Relaxed structures from a DFT study of gaseous iPrCpH; name: 1-isopropylcyclopentadiene

They can include metastable forms and fragments. An ion may have rearranged or come apart. Learned potentials proposed many of the starting structures.

The neutral form of the molecule with SMILES CC(C)C1=CC=CC1 (8 C and 12 H atoms, singlet), relaxed in ωB97X-D3(BJ):
20
pbc="F F F"
C -1.651 1.544 -0.134
C -1.156 0.105 -0.281
C -1.834 -0.814 0.748
C 0.348 0.002 -0.199
C 1.25 0.972 0.072
C 2.611 0.408 0.033
C 2.541 -0.904 -0.265
C 1.097 -1.291 -0.435
H -1.198 2.204 -0.89
H -1.399 1.944 0.862
H -2.745 1.593 -0.249
H -1.45 -0.254 -1.286
H -1.552 -0.518 1.772
H -2.931 -0.752 0.664
H -1.547 -1.867 0.608
H 1.024 2.019 0.283
H 3.524 0.98 0.219
H 3.378 -1.598 -0.365
H 0.8 -2.074 0.285
H 0.889 -1.699 -1.441

The cation of the molecule with SMILES CC(C)C1=CC=CC1 (8 C and 12 H atoms, charge +1, doublet), relaxed in ωB97X-D3(BJ):
20
pbc="F F F"
C -1.498 1.543 -0.472
C -1.222 0.116 0.013
C -1.434 -0.016 1.547
C 0.157 -0.345 -0.273
C 0.558 -1.676 -0.521
C 1.958 -1.733 -0.665
C 2.486 -0.451 -0.515
C 1.381 0.522 -0.264
H -1.334 1.645 -1.555
H -0.866 2.277 0.054
H -2.546 1.804 -0.266
H -1.916 -0.59 -0.474
H -0.762 0.657 2.101
H -2.471 0.271 1.778
H -1.276 -1.046 1.9
H -0.125 -2.526 -0.591
H 2.538 -2.637 -0.866
H 3.544 -0.186 -0.577
H 1.33 1.304 -1.044
H 1.498 1.066 0.692

The neutral form of the molecule with SMILES C[C](C)C1=CC=CC1 (8 C and 11 H atoms, doublet), relaxed in ωB97X-D3(BJ):
19
pbc="F F F"
C 1.939 -0.734 -1.053
C 1.077 -0.037 -0.036
C 1.829 0.69 1.046
C -0.297 -0.059 -0.086
C -1.134 -0.704 -1.047
C -2.505 -0.468 -0.726
C -2.603 0.301 0.403
C -1.225 0.631 0.91
H 1.358 -1.251 -1.827
H 2.607 -0.012 -1.556
H 2.593 -1.478 -0.565
H 1.168 1.184 1.771
H 2.484 -0.005 1.601
H 2.491 1.46 0.611
H -0.788 -1.289 -1.899
H -3.349 -0.851 -1.304
H -3.526 0.638 0.878
H -1.069 0.26 1.939
H -1.052 1.722 0.942

The cation of the molecule with SMILES C[C](C)C1=CC=CC1 (8 C and 11 H atoms, charge +1, singlet), relaxed in ωB97X-D3(BJ):
19
pbc="F F F"
C 1.908 -0.721 -1.085
C 1.066 -0.194 0.027
C 1.781 0.098 1.302
C -0.296 0.024 -0.091
C -1.07 -0.184 -1.252
C -2.432 0.145 -1.014
C -2.547 0.563 0.288
C -1.234 0.525 0.982
H 1.4 -0.784 -2.053
H 2.813 -0.101 -1.189
H 2.259 -1.729 -0.804
H 1.115 0.282 2.153
H 2.479 -0.718 1.546
H 2.405 0.996 1.145
H -0.69 -0.547 -2.21
H -3.236 0.075 -1.747
H -3.475 0.884 0.77
H -1.281 -0.14 1.864
H -0.965 1.526 1.366

The anion of the molecule with SMILES C[C](C)C1=CC=CC1 (8 C and 11 H atoms, charge -1, singlet), relaxed in ωB97X-D3(BJ):
19
pbc="F F F"
C 1.928 -0.682 -1.112
C 1.099 0.066 -0.1
C 1.797 0.798 1.019
C -0.271 -0.063 -0.121
C -1.117 -0.791 -1.023
C -2.478 -0.566 -0.645
C -2.598 0.239 0.462
C -1.196 0.598 0.914
H 1.495 -0.6 -2.128
H 2.963 -0.294 -1.164
H 2.006 -1.775 -0.904
H 1.267 1.727 1.304
H 1.891 0.206 1.961
H 2.825 1.089 0.733
H -0.783 -1.397 -1.867
H -3.334 -0.998 -1.183
H -3.521 0.543 0.963
H -0.96 0.211 1.928
H -1.012 1.691 0.962
